Relaxed surfaces of Rb2KBiO3 (P213)

Miller indices refer to the conventional cell with roughly a = 8.8 Å. A slab's termination, or an adsorbate's site, needn't be the most stable one. Unless it was free, the lattice is the bulk crystal's, which may come from another functional.

A (110) slab (8 Bi, 8 K, 24 O and 16 Rb atoms), relaxed in r2SCAN:
56
Lattice="8.7837 0 0 0 12.422 0 0 0 27.9637" pbc="T T F"
O 5.95 1.936 8.32
Rb 8.317 0.627 9.041
O 8.572 3.456 9.238
Bi 6.643 9.398 9.153
O 4.608 9.643 9.189
K 2.309 3.001 9.278
Rb 4.197 6.802 9.328
Bi 6.511 3.485 9.468
Rb 4.704 0.074 9.732
Rb 0.205 6.187 9.684
K 2.182 10.003 9.681
O 6.655 7.728 10.378
O 2.037 0.747 10.65
O 7.138 10.802 10.581
O 2.738 4.926 10.986
O 2.2 7.951 11.173
O 6.51 2.432 11.268
Rb 0.327 3.136 12.028
Rb 4.741 9.366 12.088
K 6.69 0.149 12.435
K 6.536 6.074 12.382
Bi 2.333 6.322 12.44
Rb 8.467 8.916 12.394
Rb 4.087 2.774 12.518
Bi 2.097 12.23 12.486
O 0.322 5.971 12.659
O 4.14 12.124 12.71
O 1.761 1.378 13.772
O 6.153 7.939 14.192
O 4.714 3.346 15.305
O 8.531 9.614 15.254
Rb 8.479 6.543 15.446
Bi 6.725 2.995 15.524
K 2.298 9.167 15.529
Bi 6.489 9.508 15.478
Rb 4.075 0.401 15.569
K 2.145 3.243 15.581
Rb 4.719 6.18 15.936
Rb 0.349 12.373 15.875
O 2.118 6.884 16.695
O 6.592 1.365 16.791
O 7.13 4.39 16.978
O 6.429 8.57 17.314
O 2.746 10.937 17.383
O 2.263 1.588 17.586
Rb 0.312 9.242 18.232
Rb 4.597 3.13 18.28
K 6.573 11.735 18.283
Bi 2.119 5.831 18.495
Rb 8.589 2.514 18.635
O 4.18 5.86 18.726
K 6.701 6.316 18.686
O 0.216 12.096 18.774
Bi 2.251 12.341 18.81
Rb 3.925 8.69 18.923
O 1.558 7.381 19.644

A (100) slab (8 Bi, 8 K, 24 O and 16 Rb atoms), relaxed in r2SCAN:
56
Lattice="8.7837 0 0 0 8.7837 0 0 0 32.8986" pbc="T T F"
Rb 3.638 0.32 7.644
Rb 5.171 4.525 7.648
O 4.039 6.679 8.518
O 4.619 2.283 9.221
Bi 6.637 2.227 9.72
Bi 2.399 6.619 9.802
O 1.976 8.632 9.767
K 2.056 2.415 9.904
O 6.81 4.268 9.89
K 5.969 6.678 10.348
O 3.516 6.541 11.513
O 6.552 1.737 11.705
Rb 3.988 0.445 11.873
Rb 4.563 4.034 11.967
Rb 0.298 0.278 12.29
O 2.115 2.666 12.386
Rb 8.426 4.18 12.365
O 8.472 6.684 13.733
K 2.34 6.579 14.018
O 6.141 4.698 14.208
Bi 6.459 6.737 14.174
K 6.481 2.128 14.328
O 2.66 0.389 14.379
Bi 2.2 2.383 14.429
O 0.182 2.212 14.741
Rb 0.331 8.437 16.127
Rb 8.497 4.716 16.155
O 6.588 7.042 16.201
O 2.196 6.134 16.698
Rb 4.106 8.46 16.743
Rb 4.723 4.739 16.771
O 4.574 2.179 18.158
Bi 6.591 2.009 18.469
O 7.052 4.003 18.519
K 2.089 2.264 18.571
Bi 2.068 6.439 18.724
O 1.749 8.477 18.69
K 6.732 6.596 18.881
O 4.08 6.491 19.166
Rb 4.035 0.212 20.534
O 6.507 1.726 20.512
Rb 4.69 4.114 20.609
Rb 0.171 0.358 20.932
Rb 8.379 3.947 21.025
O 2.16 2.655 21.194
O 7.908 6.635 21.385
K 1.577 6.498 22.55
O 2.419 0.124 23.009
K 6.448 1.977 22.995
O 6.368 4.543 23.132
Bi 6.791 6.557 23.097
Bi 2.245 2.164 23.179
O 0.227 2.109 23.678
O 8.431 6.497 24.381
Rb 8.03 4.072 25.254
Rb 0.78 8.651 25.25

A (111) slab (12 Bi, 12 K, 36 O and 24 Rb atoms), relaxed in r2SCAN with the first 33 atoms held:
84
Lattice="12.422 0 0 6.211 10.7578 0 0 0 31.2777" pbc="T T F"
Rb 6.211 3.586 12.288
K 15.427 5.321 13.021
K 9.317 5.495 13.021
K 12.522 10.7 13.021
K 0 0 13.185
Rb 3.546 1.538 14.15
Rb 9.317 2.302 14.15
O 11.403 4.533 14.205
Rb 5.77 6.917 14.15
O 15.217 7.609 14.205
O 10.646 9.374 14.205
O 6.522 1.821 14.784
O 4.527 4.2 14.784
O 7.585 4.738 14.784
Rb 12.422 7.172 14.87
Bi 12.582 3.494 15.533
Bi 9.157 8.873 15.533
Bi 15.528 9.149 15.533
Bi 6.211 3.586 15.794
O 11.092 2.409 16.448
O 17.212 8.402 16.448
O 8.962 10.705 16.448
Rb 9.72 5.146 16.701
Rb 15.528 5.844 16.701
Rb 12.019 10.525 16.701
O 12.777 4.967 16.955
O 10.336 7.967 16.955
O 14.154 8.581 16.955
Rb 0 0 17.359
K 9.216 1.735 18.093
K 3.106 1.909 18.093
K 6.311 7.114 18.093
K 12.422 7.172 18.256
K 12.839 3.094 8.261
K 8.682 8.85 8.261
K 15.745 9.572 8.261
O 2.731 0.475 8.972
O 10.645 2.128 8.972
Rb 9.888 5.028 8.967
Rb 15.546 6.05 8.967
O 5.257 8.155 8.972
Rb 11.832 10.438 8.967
O 12.737 5.347 9.431
O 10.685 7.812 9.431
O 13.845 8.357 9.431
Rb 0 0 9.902
Bi 9.167 1.761 10.372
Bi 3.152 1.938 10.372
Bi 6.313 7.059 10.372
Bi 12.422 7.172 10.358
O 4.799 1.073 11.232
O 9.093 3.619 11.232
O 4.741 6.065 11.232
Rb 12.039 3.395 11.75
Rb 15.885 8.728 11.75
Rb 9.343 9.392 11.75
O 10.356 0.81 11.751
O 1.735 1.384 11.751
O 6.542 8.564 11.751
O 5.262 0.969 19.105
O 8.951 4.073 19.105
O 4.419 5.716 19.105
Rb 12.021 3.374 19.341
Rb 15.911 8.723 19.341
Rb 9.334 9.418 19.341
O 10.795 0.733 19.812
O 1.448 1.042 19.812
Rb 6.211 3.586 19.805
O 6.39 8.982 19.812
Bi 15.356 5.084 20.431
Bi 9.147 5.675 20.431
Bi 12.763 10.756 20.431
Bi 0 0 20.841
O 10.934 5.099 21.202
O 14.962 6.92 21.202
O 11.37 9.497 21.202
Rb 3.683 1.405 21.731
Rb 9.364 2.487 21.731
Rb 5.587 6.866 21.731
O 6.618 1.496 21.825
O 4.198 4.278 21.825
O 7.817 4.983 21.825
Rb 12.422 7.172 22.297
K 6.211 3.586 23.175

A (221) slab (16 Bi, 16 K, 48 O and 32 Rb atoms), relaxed in r2SCAN with the first 50 atoms held:
112
Lattice="12.422 0 0 6.211 18.633 0 0 0 29.2648" pbc="T T F"
Rb 12.422 10.499 12.2
O 11.403 7.778 12.279
Bi 15.528 12.582 12.3
K 6.311 3.039 12.389
Bi 9.157 12.315 12.375
K 12.422 3.139 12.531
Rb 9.317 5.617 12.833
O 7.585 8.133 12.78
O 8.962 14.328 12.757
O 4.527 7.615 12.926
Rb 3.546 4.882 13.041
Rb 12.019 14.224 13.05
O 4.79 12.112 13.384
O 6.522 5.326 13.574
Rb 6.211 14.627 13.62
Bi 12.582 7.14 13.839
O 14.154 12.422 13.823
K 9.317 16.663 13.806
O 4.435 2.085 13.889
K 15.427 16.496 13.853
O 10.336 11.831 13.99
Bi 6.211 7.299 14.065
Rb 15.528 9.72 14.324
O 9.006 0.386 14.369
Rb 9.72 9.048 14.514
Rb 18.192 18.339 14.505
O 12.777 8.945 14.807
O 11.092 6.345 15.015
Rb 6.211 0.147 15.128
Bi 9.317 2.23 15.228
O 11.403 16.06 15.206
Bi 2.946 1.964 15.303
K 6.311 11.32 15.317
K 12.422 11.42 15.459
O 2.751 3.976 15.685
O 7.585 16.414 15.708
Rb 9.317 13.898 15.761
O 16.949 15.896 15.854
Rb 5.808 3.872 15.978
Rb 15.968 13.163 15.969
O 11.001 1.76 16.312
Rb 12.422 4.275 16.548
O 6.522 13.607 16.502
K 3.106 6.311 16.734
O 7.943 2.071 16.751
K 9.216 6.144 16.781
O 4.435 10.366 16.817
Bi 12.582 15.421 16.767
O 4.125 1.48 16.918
Bi 6.211 15.581 16.993
K 9.518 0.72 8.031
O 10.002 3.276 8.17
K 8.674 18.561 8.364
Rb 5.641 1.753 8.681
O 2.812 2.335 8.655
O 17.701 18.128 9.202
Rb 12.347 2.31 9.279
Bi 3.09 4.254 9.321
O 13.822 18.459 9.613
Bi 8.876 3.9 9.732
Rb 15.549 16.164 9.741
K 12.787 13.123 9.83
O 10.663 17.914 9.798
O 8.999 5.963 9.876
Rb 11.782 5.81 10.062
Rb 9.805 15.133 10.193
O 12.731 15.553 10.366
O 4.746 3.827 10.473
O 1.667 4.265 10.813
Rb 6.269 6.217 10.753
Bi 12.42 17.545 10.824
K 9.326 8.313 10.913
Bi 6.323 17.463 10.851
O 10.674 12.487 10.961
O 10.332 3.534 11.167
K 15.037 8.162 11.37
O 15.218 10.714 11.427
Rb 3.104 1.437 11.486
Rb 9.691 0.773 11.651
O 0.344 0.645 11.787
Rb 5.709 10.111 11.759
O 17.165 16.749 11.947
O 8.902 8.659 17.097
Rb 15.395 17.896 17.211
Rb 12.005 8.052 17.554
Rb 9.84 17.136 17.579
O 12.722 17.315 17.603
O 11.077 14.597 17.834
O 5.308 5.723 17.895
Rb 6.167 8.419 17.949
Bi 9.104 10.575 17.916
K 0.415 1.125 17.974
Bi 15.295 10.066 18.161
O 14.756 12.03 18.227
K 6.145 1.126 18.428
O 13.837 5.925 18.622
O 10.762 5.599 18.75
Rb 3.123 3.562 18.782
O 10.892 10.222 18.813
Rb 9.744 3.036 18.892
Rb 5.59 12.076 18.919
O 12.557 3.183 19.216
Rb 12.288 12.504 19.38
Bi 6.482 5.143 19.534
O 7.792 10.312 19.467
O 4.098 9.785 19.779
Bi 12.427 5.135 19.889
Rb 9.306 7.885 20.069
Rb 3.638 6.872 20.43
O 6.572 6.996 20.411
O 4.97 4.269 20.531
K 6.169 9.359 21.174
